Relaxed structures from a DFT study of one HCl molecule in organosilicate glass (SiCOH) with one methyl group to each Si (modelled as Si22C22O33H66)

They can include metastable forms, forms that only their symmetry keeps from distorting, and reference structures, such as a clean host or a free molecule. Many lattices were held, and may come from another functional. Learned potentials proposed many of the starting structures, and made any amorphous part.

A cell of the film (22 C, 66 H, 33 O and 22 Si atoms), relaxed in r2SCAN+rVV10:
143
Lattice="11.7805 -0.0868 0.4694 -0.0951 12.0112 -0.5051 0.4679 -0.5009 11.1745" pbc="T T T"
O 1.072 5.553 0.018
O 0.847 10.754 0.28
C 10.457 0.211 0.534
H 10.903 1.21 0.541
Si 2.545 5.662 0.717
H 7.894 9.315 0.704
Si 2.431 10.807 0.664
H 5.473 8.938 0.921
H 2.805 1.229 0.969
H 10.22 3.587 1.123
O 2.799 7.216 1.09
C 8.779 8.793 1.081
H 7.261 11.691 1.078
O 7.202 2.722 1.204
H 9.305 5.094 1.224
H 10.103 -0.006 1.547
H 8.433 7.908 1.625
H 4.202 0.447 1.687
C 3.108 0.461 1.686
H 5.656 7.374 1.721
C 9.602 4.202 1.786
C 5.249 8.385 1.84
H 9.28 9.458 1.786
O 2.698 9.738 1.859
H 2.539 3.541 2
H 0.765 1.505 2.086
Si 3.422 8.3 2.145
C 2.697 4.601 2.217
H 6.078 0.579 2.391
Si 8.123 3.296 2.427
H 6.335 10.926 2.391
C 6.877 -0.149 2.553
H 10.242 4.538 2.609
H 3.72 4.699 2.603
H 2.771 0.754 2.684
H 5.785 8.863 2.666
C 0.144 2.039 2.807
H 0.422 3.096 2.791
H 10.884 1.878 2.956
H 2.009 4.894 3.016
H 6.758 5.282 2.953
H 11.249 9.048 3.085
O 8.613 1.987 3.287
O 9.238 11.532 3.436
C 7.062 4.378 3.495
Si 8.069 0.533 3.768
H 6.157 3.846 3.806
C 3.04 7.809 3.887
H 9.767 8.468 3.87
H 1.962 7.692 4.041
C 10.662 9.081 4.01
H 3.524 6.861 4.145
H 3.415 11.178 4.17
H 7.587 4.685 4.406
H 4.671 0.489 4.503
Si 0.268 1.356 4.502
Si 10.27 10.817 4.482
O 11.651 11.673 4.505
H 3.4 8.564 4.595
H 11.258 8.622 4.805
H 7.474 8.864 4.902
O 1.745 1.583 5.13
H 4.065 4.851 5.086
H 0.534 4.968 5.055
C 4.066 -0.065 5.226
O 7.333 0.708 5.212
H 1.361 9.87 5.367
H 6.616 10.341 5.363
H 4.65 11.451 5.422
C 7.125 9.456 5.757
O 10.929 2.01 5.88
H 5.44 5.566 5.948
C 1.026 4.994 6.035
H 1.686 5.866 6.049
O 9.583 10.885 5.968
Si 2.898 1.031 6.135
H 1.636 4.09 6.125
C 4.499 5.023 6.076
O 6.191 2.81 6.33
H 6.392 8.852 6.3
H 7.682 6.559 6.364
C 1.115 9.619 6.404
Si 7.179 1.559 6.571
H 3.812 5.658 6.641
H 1.379 8.571 6.57
O 3.613 2.36 6.734
Si 8.554 9.954 6.822
Si 4.812 3.43 6.941
H 11.81 9.622 6.991
O 8.597 2.091 7.091
Si 10.189 2.318 7.287
H 8.249 5.143 7.259
O 9.393 8.665 7.32
O 2.215 0.224 7.371
C 7.965 6.194 7.358
O 10.366 3.905 7.588
Si 1.969 10.768 7.56
O 6.502 0.609 7.702
O 10.807 6.496 7.652
Si 11.51 5.032 7.8
H 5.167 7.846 7.856
O 3.459 10.213 7.933
H 7.084 6.249 8.003
Si 9.376 7.193 8.007
O 8.063 10.793 8.134
H 10.71 0.246 8.49
O 4.986 3.69 8.534
H 1.467 7.716 8.494
C 10.842 1.316 8.675
H 11.909 1.5 8.836
H 2.836 6.638 8.845
H 7.743 3.779 8.943
C 5.359 8.253 8.853
O 1.125 10.981 8.929
Si 6.99 -0.165 9.047
H 6.443 8.35 8.981
Si 4.523 9.88 9.118
H 2.164 2.774 9.22
O 5.627 11.079 9.168
O 12.09 4.846 9.316
C 1.976 7.156 9.285
H 3.068 1.292 9.552
H 10.31 1.566 9.597
O 9.304 7.388 9.621
H 5.007 7.513 9.581
C 2.872 2.305 9.912
Si 4.419 3.299 10.01
C 8.019 3.733 9.998
Si 0.813 5.939 10.033
H 2.353 7.87 10.02
O 7.581 0.881 10.125
H 9.111 3.688 10.058
O 11.248 9.067 10.333
H 7.699 4.674 10.463
O 3.766 9.846 10.544
Si 12.046 10.439 10.698
Si 7.204 2.31 10.834
O 5.582 2.476 10.796
O 4.14 4.704 10.799
Si 10.309 7.831 10.829
H 2.367 2.238 10.882
H 10.063 -0.278 11.034
O 11.297 6.58 11.175

A cell of the film with one added HCl (22 C, 1 Cl, 67 H, 33 O and 22 Si atoms), relaxed in r2SCAN+rVV10:
145
Lattice="11.9226 0.101 -0.072 0.0994 11.7058 -0.0318 -0.0716 -0.0326 11.9666" pbc="T T T"
O 4.619 4.732 -0.026
O 2.228 3.647 0.091
O 6.125 0.175 0.309
O 0.794 1.427 0.259
Si 4.548 0.577 0.426
O 4.418 2.18 0.467
Si 3.716 3.626 0.75
Si 10.086 10.609 0.766
O 8.466 10.648 1.009
O 7.018 4.641 1.096
H 3.054 8.783 1.124
O 10.557 0.375 1.16
H 4.587 7.897 1.2
H 8.398 2.092 1.383
H 3.059 7.033 1.395
Si 11.785 1.373 1.512
H 8.074 7.496 1.548
Si 7.299 11.656 1.496
H 0.269 5.563 1.614
C 3.581 7.966 1.631
H 10.455 8.329 1.649
H 11.954 9.259 1.573
O 11.156 2.829 1.841
C 10.885 9.321 1.811
O 4.097 11.658 1.79
C 7.827 1.557 2.147
O 9.334 4.648 2.313
H 6.995 2.203 2.447
Si 7.811 5.197 2.393
C 7.773 7.036 2.494
C 3.684 3.97 2.557
C 0.103 5.328 2.671
H 6.759 7.376 2.725
O 6.445 10.906 2.71
H 1.368 11.34 2.737
Si 10.777 4.09 2.786
H 3.32 4.98 2.769
H 10.778 9.562 2.874
C 0.834 0.612 3.002
H 8.481 1.423 3.016
H 4.703 3.91 2.957
H 3.055 3.259 3.102
H 1.063 5.033 3.105
H 11.691 6.343 3.101
Si 4.867 11.18 3.152
H 1.659 1.282 3.264
H 8.433 7.411 3.285
Si 3.661 8.299 3.446
O 7.069 4.514 3.681
O 4.19 9.835 3.694
H 0.192 0.509 3.883
H 1.254 8.708 3.882
H 7.688 10.616 3.974
H 5.157 1.702 4.146
O 4.772 7.307 4.128
O 10.72 3.544 4.322
C 2.056 8.12 4.343
H 1.744 7.071 4.357
C 4.712 0.763 4.49
H 3.681 0.969 4.798
Cl 8.675 10.568 4.836
H 11.54 7.577 5.199
Si 7.204 4.782 5.285
H 5.266 0.434 5.377
H 9.787 7.322 5.4
H 2.153 8.446 5.386
O 6.729 6.304 5.592
Si 5.349 7.154 5.646
O 8.772 4.707 5.674
H 6.209 9.445 5.715
Si 10.139 3.84 5.814
H 5.171 3.559 5.946
C 10.723 7.545 5.924
H 0.168 11.303 5.992
H 9.242 1.567 6.114
H 6.614 2.531 6.083
H 1.927 11.201 6.135
C 6.228 3.544 6.231
H 10.628 8.54 6.369
C 5.669 8.8 6.413
O 4.235 6.289 6.471
O 11.181 4.79 6.631
C 9.827 2.269 6.718
H 4.731 9.297 6.684
C 1.014 11.521 6.651
H 0.967 0.9 6.822
H 10.751 1.764 7.012
Si 11.004 6.293 7.243
H 6.295 3.778 7.299
H 6.293 8.697 7.306
H 3.763 1.194 7.569
H 9.261 2.482 7.632
H 2.251 4.328 7.89
O 0.995 9.026 7.959
H 3.877 3.662 8.134
Si 3.913 6.121 8.057
H 8.269 11.239 8.113
O 0.431 6.475 8.185
Si 0.836 10.614 8.244
H 4.826 11.555 8.17
O 9.732 6.284 8.27
C 3.2 4.472 8.418
C 4.214 0.778 8.475
O 2.907 7.313 8.504
H 4.975 1.486 8.824
Si 1.352 7.672 8.788
O 11.303 11.006 8.839
O 5.31 6.343 8.863
O 9.926 8.776 9.059
O 7.603 7.562 9.208
C 8.493 11.272 9.185
O 2.002 11.028 9.299
Si 9.203 7.346 9.378
H 5.17 9.472 9.385
H 8.504 0.617 9.507
H 6.099 3.714 9.522
H 3.007 4.379 9.492
Si 10.02 10.321 9.569
H 7.634 10.865 9.729
Si 2.945 0.478 9.776
H 11.129 2.895 9.773
H 0.164 4.282 9.788
Si 6.155 7.279 9.887
O 2.132 1.853 10.073
H 7.767 3.879 10.097
C 5.311 8.86 10.281
C 11.739 3.579 10.374
C 6.737 3.668 10.409
C 1.141 7.9 10.604
H 4.323 8.681 10.714
H 6.702 2.647 10.807
H 0.142 8.244 10.881
H 1.857 8.655 10.948
H 5.893 9.447 11
H 11.096 4.016 11.145
C 9.618 6.742 11.069
H 1.354 6.967 11.14
O 3.754 11.654 11.117
Si 1.217 2.573 11.212
O 6.396 6.417 11.249
H 10.697 6.599 11.179
O 10.289 10.263 11.172
H 9.13 5.786 11.282
Si 6.149 4.869 11.679
H 9.289 7.458 11.826

A cell of the film with one added HCl (22 C, 1 Cl, 67 H, 33 O and 22 Si atoms), relaxed in r2SCAN+rVV10:
145
Lattice="11.9226 0.101 -0.072 0.0994 11.7058 -0.0318 -0.0716 -0.0326 11.9666" pbc="T T T"
O 2.244 3.636 0.104
O 0.758 1.443 0.229
O 6.175 0.199 0.349
Si 4.593 0.586 0.405
O 4.454 2.19 0.437
Si 3.746 3.628 0.733
Si 10.08 10.588 0.823
O 7.018 4.613 1.062
H 2.906 8.69 1.11
O 8.467 10.621 1.077
O 10.567 0.353 1.191
H 4.432 7.793 1.172
H 2.9 6.948 1.425
Si 11.775 1.389 1.5
H 8.398 2.037 1.54
H 7.991 7.519 1.485
H 0.341 5.525 1.642
C 3.437 7.881 1.625
H 11.946 9.236 1.647
Si 7.282 11.606 1.585
H 10.438 8.32 1.745
O 4.07 11.659 1.734
O 11.103 2.833 1.81
C 10.879 9.311 1.885
O 9.356 4.738 2.233
C 7.833 1.481 2.294
Si 7.809 5.216 2.34
C 7.694 7.05 2.427
C 3.745 3.967 2.536
H 7.013 2.124 2.63
H 6.665 7.354 2.641
Si 10.753 4.104 2.748
C 0.145 5.281 2.693
O 6.367 10.839 2.713
H 3.365 4.965 2.774
H 1.387 11.411 2.768
H 4.771 3.914 2.918
H 10.783 9.572 2.945
C 0.866 0.698 2.99
H 8.5 1.312 3.147
H 3.136 3.24 3.081
H 1.08 4.932 3.141
H 11.765 6.304 3.128
Si 4.801 11.143 3.111
H 1.701 1.379 3.178
H 8.326 7.454 3.227
Si 3.565 8.264 3.428
O 4.059 9.813 3.622
O 7.132 4.513 3.652
H 0.264 0.657 3.903
H 1.157 8.593 3.909
H 5.04 1.666 4.129
O 4.712 7.304 4.1
O 10.59 3.557 4.28
C 1.992 8.065 4.38
C 4.601 0.719 4.459
H 1.731 7.005 4.461
H 3.561 0.913 4.744
H 11.422 7.599 5.132
Si 7.168 4.797 5.254
H 5.137 0.394 5.357
H 9.685 7.344 5.444
H 2.102 8.454 5.4
O 6.703 6.325 5.525
Cl 1.892 3.447 5.61
Si 5.322 7.175 5.604
H 6.268 9.425 5.591
Si 10.075 3.851 5.788
O 8.712 4.719 5.75
H 5.087 3.617 5.857
C 10.652 7.572 5.906
H 6.498 2.548 5.992
H 0.132 11.334 6.04
H 0.859 4.076 6.115
H 1.889 11.191 6.14
H 9.225 1.582 6.177
C 6.139 3.569 6.155
C 5.7 8.834 6.319
H 10.592 8.567 6.358
O 11.181 4.817 6.543
O 4.239 6.318 6.475
H 4.785 9.386 6.563
C 9.854 2.289 6.729
C 0.998 11.533 6.68
H 0.987 0.911 6.838
H 10.805 1.794 6.944
H 6.195 3.777 7.229
Si 11.015 6.321 7.205
H 6.31 8.737 7.222
H 3.706 1.255 7.518
H 9.363 2.5 7.685
O 0.99 9.041 7.967
Si 3.962 6.176 8.072
O 0.494 6.478 8.064
H 8.318 11.191 8.147
H 4.803 11.61 8.06
H 3.881 3.709 8.161
H 2.269 4.407 8.255
O 9.8 6.269 8.29
Si 0.854 10.628 8.274
C 4.198 0.827 8.398
O 2.939 7.363 8.501
C 3.305 4.541 8.572
H 4.968 1.533 8.728
O 5.38 6.45 8.819
Si 1.37 7.671 8.753
O 11.342 11.013 8.922
O 10.021 8.748 9.098
O 7.685 7.583 9.236
C 8.524 11.215 9.222
O 2.05 11.028 9.298
Si 9.275 7.329 9.411
H 5.315 9.56 9.439
H 6.126 3.752 9.462
H 8.51 0.558 9.559
Si 10.065 10.292 9.626
Si 2.986 0.497 9.746
H 11.197 2.945 9.697
H 3.34 4.472 9.665
H 7.663 10.786 9.745
H 0.225 4.338 9.799
Si 6.221 7.324 9.894
O 2.155 1.855 10.073
H 7.786 3.889 10.068
C 11.782 3.611 10.342
C 5.405 8.911 10.316
C 6.749 3.683 10.359
C 1.131 7.821 10.573
H 6.697 2.657 10.739
H 4.395 8.741 10.7
H 0.131 8.147 10.865
H 1.843 8.57 10.939
H 11.109 4.018 11.104
C 9.669 6.69 11.093
H 1.359 6.875 11.078
H 5.968 9.457 11.08
O 3.851 11.678 11.054
Si 1.235 2.581 11.201
O 6.42 6.418 11.234
H 10.74 6.505 11.208
O 10.29 10.216 11.233
H 9.144 5.751 11.293
Si 6.159 4.866 11.644
O 4.555 4.706 11.899
H 9.363 7.408 11.86

A cell of the film with one added HCl (22 C, 1 Cl, 67 H, 33 O and 22 Si atoms), relaxed in r2SCAN+rVV10:
145
Lattice="11.9226 0.101 -0.072 0.0994 11.7058 -0.0318 -0.0716 -0.0326 11.9666" pbc="T T T"
O 2.319 3.707 0.072
O 4.73 4.755 0.094
O 6.087 0.077 0.193
O 4.482 2.179 0.349
Si 4.543 0.565 0.375
O 0.866 1.515 0.374
Si 10.086 10.57 0.656
Si 3.796 3.604 0.752
O 8.472 10.622 0.894
O 10.6 0.325 1.027
H 3.095 8.762 1
H 8.299 2.057 1.053
O 7.2 4.69 1.073
H 4.693 8.007 1.131
H 3.24 7.017 1.282
Si 7.282 11.607 1.384
C 3.671 7.994 1.529
H 10.489 8.277 1.504
H 11.961 9.251 1.49
Si 11.842 1.219 1.559
H 8.333 7.421 1.652
C 10.885 9.277 1.697
O 4.017 0.038 1.817
C 7.778 1.572 1.884
H 6.93 2.212 2.155
O 11.201 2.581 2.157
H 0.534 5.242 2.289
Si 7.931 5.133 2.446
H 1.595 11.121 2.386
O 9.426 4.489 2.463
C 3.704 3.81 2.577
C 7.972 6.968 2.579
O 6.461 10.891 2.612
H 8.461 1.54 2.734
H 3.269 4.78 2.841
H 6.959 7.345 2.757
H 10.746 9.496 2.761
C 0.912 0.213 2.888
H 3.097 3.024 3.04
H 4.71 3.777 3.01
Si 10.755 3.812 3.091
Si 4.926 11.194 3.105
C 0.157 4.98 3.285
Si 3.682 8.329 3.345
H 1.626 0.881 3.38
H 8.604 7.319 3.401
O 4.196 9.86 3.624
H 0.371 11.478 3.625
O 7.092 4.463 3.683
H 11.689 5.992 3.677
H 1.267 8.746 3.709
H 0.998 4.627 3.89
O 4.768 7.329 4.057
H 5.33 1.658 4.162
H 1.725 7.096 4.172
C 2.046 8.142 4.186
C 4.828 0.74 4.483
H 9.975 1.297 4.633
O 10.445 3.154 4.582
Cl 9.527 0.074 4.728
H 3.812 1.002 4.797
H 11.505 7.739 5.147
H 2.115 8.454 5.235
Si 7.135 4.773 5.286
H 9.766 7.375 5.307
H 5.361 0.355 5.359
O 6.7 6.314 5.53
Si 5.347 7.205 5.573
H 6.371 9.418 5.579
O 8.676 4.686 5.779
H 5.048 3.601 5.874
C 10.677 7.642 5.854
H 0.213 11.492 5.941
Si 10.019 3.82 6.029
H 6.462 2.562 6.132
H 1.968 11.38 6.148
C 6.087 3.586 6.217
H 10.519 8.618 6.322
C 5.752 8.856 6.288
O 4.228 6.384 6.432
O 11.167 4.878 6.497
H 4.849 9.443 6.488
C 1.033 11.671 6.641
H 0.977 1.042 6.876
H 8.927 1.844 7.005
Si 10.998 6.372 7.147
H 6.323 8.746 7.215
C 9.741 2.517 7.291
H 6.099 3.863 7.277
H 10.623 1.901 7.49
H 3.708 1.246 7.592
H 2.176 4.424 7.756
O 0.981 9.11 7.859
Si 3.875 6.181 8.007
H 3.775 3.721 8.071
O 0.435 6.556 8.068
H 8.18 11.275 8.08
H 9.453 3.012 8.225
O 9.744 6.303 8.193
Si 0.793 10.691 8.179
H 4.762 11.6 8.197
C 3.104 4.546 8.323
O 2.895 7.399 8.448
C 4.146 0.821 8.502
Si 1.335 7.759 8.696
O 11.229 11.044 8.721
H 4.901 1.525 8.869
O 5.253 6.324 8.86
O 9.858 8.803 8.926
O 7.567 7.522 9.103
C 8.428 11.288 9.147
Si 9.172 7.365 9.282
H 5.176 9.457 9.32
O 1.909 11.076 9.299
H 2.862 4.457 9.388
H 8.436 0.628 9.488
H 6.121 3.738 9.549
Si 9.969 10.336 9.469
H 7.584 10.862 9.701
Si 2.863 0.509 9.789
Si 6.142 7.266 9.845
H 0.083 4.317 9.891
O 2.056 1.89 10.09
H 11.024 2.96 10.054
H 7.802 3.882 10.09
C 5.314 8.858 10.226
C 6.777 3.68 10.423
C 11.712 3.654 10.548
C 1.099 7.979 10.509
H 4.324 8.69 10.659
H 6.738 2.658 10.816
H 0.103 8.336 10.78
H 1.822 8.725 10.861
H 5.897 9.453 10.937
C 9.585 6.806 10.988
H 1.297 7.042 11.043
H 10.666 6.753 11.143
O 10.284 10.226 11.059
O 3.657 11.652 11.123
H 9.164 5.817 11.191
O 6.434 6.43 11.214
Si 1.236 2.637 11.282
H 11.167 4.146 11.361
Si 6.24 4.892 11.706
H 9.163 7.5 11.721

A cell of the film with one added HCl (22 C, 1 Cl, 67 H, 33 O and 22 Si atoms), relaxed in r2SCAN+rVV10:
145
Lattice="11.9226 0.101 -0.072 0.0994 11.7058 -0.0318 -0.0716 -0.0326 11.9666" pbc="T T T"
O 0.461 1.523 0.015
H 9.2 7.188 -0.025
O 4.532 4.73 0.145
O 6.192 0.169 0.411
O 2.205 3.484 0.409
Si 4.616 0.564 0.482
O 4.492 2.167 0.617
Si 10.071 10.589 0.81
Si 3.736 3.568 0.96
O 7.029 4.591 1.041
H 2.846 8.669 1.147
H 4.43 7.876 1.167
O 8.479 10.594 1.16
O 10.606 0.292 1.335
Si 11.748 1.43 1.448
H 2.966 6.924 1.425
H 0.266 5.555 1.525
H 7.929 7.536 1.497
H 10.483 8.228 1.452
H 11.973 9.178 1.451
H 8.392 2.015 1.63
C 3.439 7.888 1.637
C 10.906 9.206 1.697
Si 7.293 11.58 1.655
O 11.052 2.84 1.817
O 4.08 11.579 1.774
O 9.338 4.752 2.286
Si 7.785 5.209 2.337
C 7.831 1.452 2.381
C 7.647 7.044 2.43
C 0.142 5.31 2.585
H 1.554 11.542 2.583
H 7.006 2.087 2.72
Si 10.759 4.134 2.742
H 6.616 7.331 2.656
C 1.063 0.843 2.788
H 1.916 1.527 2.799
C 3.772 3.937 2.761
H 10.809 9.347 2.78
O 6.375 10.799 2.775
H 1.107 4.96 2.963
H 3.426 4.957 2.958
H 11.802 6.332 3.044
H 4.807 3.885 3.117
H 8.496 1.276 3.234
H 8.28 7.443 3.23
Si 4.808 11.098 3.164
H 3.165 3.25 3.357
Si 3.568 8.235 3.445
O 7.088 4.511 3.644
O 4.052 9.781 3.688
H 0.594 0.87 3.778
H 1.162 8.54 3.908
O 4.735 7.278 4.086
H 5.065 1.625 4.17
O 10.715 3.611 4.287
C 1.994 8.018 4.393
C 4.602 0.689 4.497
H 1.729 6.959 4.483
H 3.559 0.901 4.756
Si 7.206 4.781 5.247
H 11.346 7.674 5.208
H 5.115 0.363 5.408
H 2.094 8.418 5.409
O 6.707 6.294 5.551
Si 5.347 7.174 5.592
H 9.62 7.433 5.579
H 6.368 9.398 5.58
O 8.768 4.741 5.667
Si 10.157 3.908 5.785
H 5.179 3.546 5.895
H 6.617 2.515 6.002
C 10.605 7.64 6.012
H 0.23 11.387 6.047
H 9.248 1.652 6.161
C 6.236 3.526 6.178
H 1.982 11.276 6.25
C 5.755 8.832 6.291
O 4.222 6.377 6.462
H 10.576 8.627 6.484
H 4.851 9.415 6.499
O 11.204 4.88 6.568
C 9.894 2.342 6.714
C 1.054 11.598 6.737
H 1.009 0.976 6.915
H 10.83 1.821 6.928
H 6.328 8.721 7.217
H 6.307 3.73 7.252
Si 11.008 6.344 7.261
H 3.658 1.212 7.555
H 9.414 2.561 7.675
H 2.259 4.404 7.922
H 3.89 3.711 7.954
Si 3.946 6.17 8.049
O 1.084 9.1 8.014
O 0.472 6.55 8.13
H 8.088 10.413 8.054
H 4.691 11.525 8.093
O 9.795 6.227 8.35
Si 0.835 10.673 8.317
C 4.15 0.774 8.429
C 3.255 4.501 8.366
O 2.94 7.334 8.562
H 8.414 0.311 8.724
H 4.97 1.439 8.721
O 5.361 6.392 8.818
Si 1.383 7.712 8.806
O 11.257 10.966 8.839
C 8.405 10.961 8.949
O 7.668 7.512 9.306
O 10.043 8.655 9.267
H 11.597 3.526 9.433
H 3.164 4.322 9.442
H 5.318 9.526 9.376
O 1.927 11.148 9.43
Si 9.257 7.242 9.499
H 5.646 3.715 9.591
Si 9.987 10.257 9.578
H 7.611 10.877 9.699
Si 2.969 0.537 9.823
H 7.384 3.943 9.842
Si 6.175 7.283 9.907
H 0.744 4.729 10.016
O 2.251 1.954 10.177
C 6.443 3.687 10.34
C 5.375 8.895 10.268
C 0.169 3.871 10.375
C 1.138 7.896 10.623
H 4.356 8.752 10.638
H 6.519 2.664 10.724
Cl 9.277 2.077 10.763
H 0.118 8.181 10.89
H 10.482 1.666 10.993
H 11.309 4.337 10.974
H 1.811 8.684 10.982
H 5.936 9.447 11.031
O 3.761 0.007 11.144
Si 1.255 2.676 11.238
C 9.597 6.545 11.167
H 1.398 6.974 11.156
O 10.187 10.432 11.178
H 9.199 5.528 11.264
O 6.28 6.407 11.277
H 10.672 6.505 11.367
Si 6.039 4.856 11.705

A cell of the film with one added HCl (22 C, 1 Cl, 67 H, 33 O and 22 Si atoms), relaxed in r2SCAN+rVV10:
145
Lattice="11.9226 0.101 -0.072 0.0994 11.7058 -0.0318 -0.0716 -0.0326 11.9666" pbc="T T T"
O 4.668 4.752 -0.013
O 2.283 3.646 0.102
O 0.842 1.425 0.278
O 6.189 0.177 0.377
O 4.492 2.196 0.434
Si 4.615 0.589 0.455
Si 3.777 3.626 0.751
Si 10.091 10.566 0.778
O 10.585 0.34 1.101
O 7.089 4.617 1.066
H 2.98 8.762 1.121
O 8.489 10.592 1.092
H 4.571 7.985 1.188
H 3.108 7.015 1.388
Si 11.803 1.33 1.504
H 8.413 2.019 1.502
H 8.132 7.485 1.507
C 3.564 7.982 1.623
H 0.082 9.124 1.57
Si 7.313 11.585 1.603
H 0.422 5.435 1.71
H 10.506 8.311 1.711
C 10.955 9.304 1.807
O 4.108 11.726 1.819
O 11.154 2.775 1.851
C 7.874 1.47 2.28
O 9.393 4.651 2.315
Si 7.864 5.19 2.367
C 7.819 7.029 2.45
H 7.062 2.115 2.632
C 3.743 3.942 2.562
H 6.804 7.375 2.666
O 6.399 10.829 2.738
H 1.439 11.327 2.709
Si 10.8 4.028 2.81
H 3.36 4.941 2.792
C 0.181 5.221 2.757
H 10.928 9.587 2.864
C 0.821 0.549 3.004
H 4.763 3.89 2.961
H 8.569 1.317 3.114
H 3.127 3.206 3.09
H 11.772 6.254 3.153
H 8.47 7.407 3.246
Si 4.856 11.181 3.175
H 1.101 4.9 3.255
H 1.579 1.258 3.353
Si 3.642 8.315 3.439
O 7.118 4.525 3.662
O 4.08 9.873 3.696
H 0.143 0.346 3.839
H 1.223 8.579 3.868
O 4.811 7.37 4.094
H 5.198 1.684 4.195
O 10.686 3.458 4.339
H 1.805 6.993 4.414
C 2.055 8.057 4.354
C 4.733 0.752 4.532
H 3.709 0.982 4.845
Cl 9.215 10.769 4.993
H 11.411 7.545 5.093
Si 7.241 4.827 5.259
H 9.448 9.53 5.252
H 5.283 0.402 5.412
H 2.135 8.436 5.38
O 6.788 6.363 5.532
Si 5.414 7.225 5.6
H 9.69 7.413 5.563
H 6.358 9.477 5.617
O 8.807 4.756 5.667
Si 10.147 3.849 5.823
H 5.192 3.641 5.924
C 10.711 7.575 5.932
H 6.615 2.596 6.09
H 0.169 11.433 6.081
C 6.245 3.618 6.22
H 1.93 11.292 6.177
H 9.074 1.696 6.328
C 5.79 8.874 6.335
O 4.31 6.373 6.448
H 10.791 8.558 6.409
O 11.235 4.812 6.569
H 4.873 9.421 6.583
C 1.035 11.607 6.727
C 9.797 2.35 6.826
H 1.012 0.979 6.941
H 10.69 1.755 7.036
Si 11.058 6.295 7.22
H 6.399 8.77 7.239
H 6.306 3.866 7.285
H 3.809 1.193 7.591
H 9.363 2.655 7.786
H 2.293 4.385 7.799
O 1.03 9.062 7.946
Si 3.967 6.165 8.024
H 3.909 3.701 8.059
O 0.503 6.5 8.116
H 8.371 11.284 8.068
H 4.887 11.559 8.182
C 3.235 4.514 8.343
O 9.809 6.265 8.269
Si 0.881 10.644 8.288
C 4.27 0.778 8.493
O 2.961 7.357 8.479
H 5.028 1.489 8.84
Si 1.402 7.698 8.754
O 5.352 6.354 8.855
O 11.359 11.005 8.919
O 9.972 8.768 9.013
O 7.663 7.537 9.182
C 8.536 11.264 9.15
O 2.068 11.015 9.336
H 3.025 4.405 9.412
Si 9.262 7.337 9.364
H 5.257 9.481 9.375
H 8.525 0.593 9.53
H 6.087 3.688 9.518
Si 10.046 10.301 9.573
H 7.652 10.827 9.627
Si 3.014 0.468 9.806
H 11.192 2.871 9.783
H 0.227 4.258 9.782
Si 6.215 7.277 9.876
H 7.77 3.894 10.032
O 2.194 1.843 10.096
C 5.392 8.867 10.271
C 11.799 3.564 10.377
C 6.757 3.663 10.382
C 1.177 7.893 10.572
H 4.401 8.699 10.703
H 6.759 2.647 10.791
H 0.179 8.239 10.851
H 1.897 8.639 10.928
H 5.978 9.449 10.992
H 11.151 4.011 11.138
C 9.677 6.748 11.059
H 1.384 6.952 11.096
O 3.836 11.649 11.139
Si 1.275 2.565 11.23
O 6.457 6.41 11.234
H 10.755 6.602 11.173
O 10.234 10.182 11.181
H 9.185 5.795 11.276
Si 6.197 4.863 11.665
H 9.349 7.471 11.81
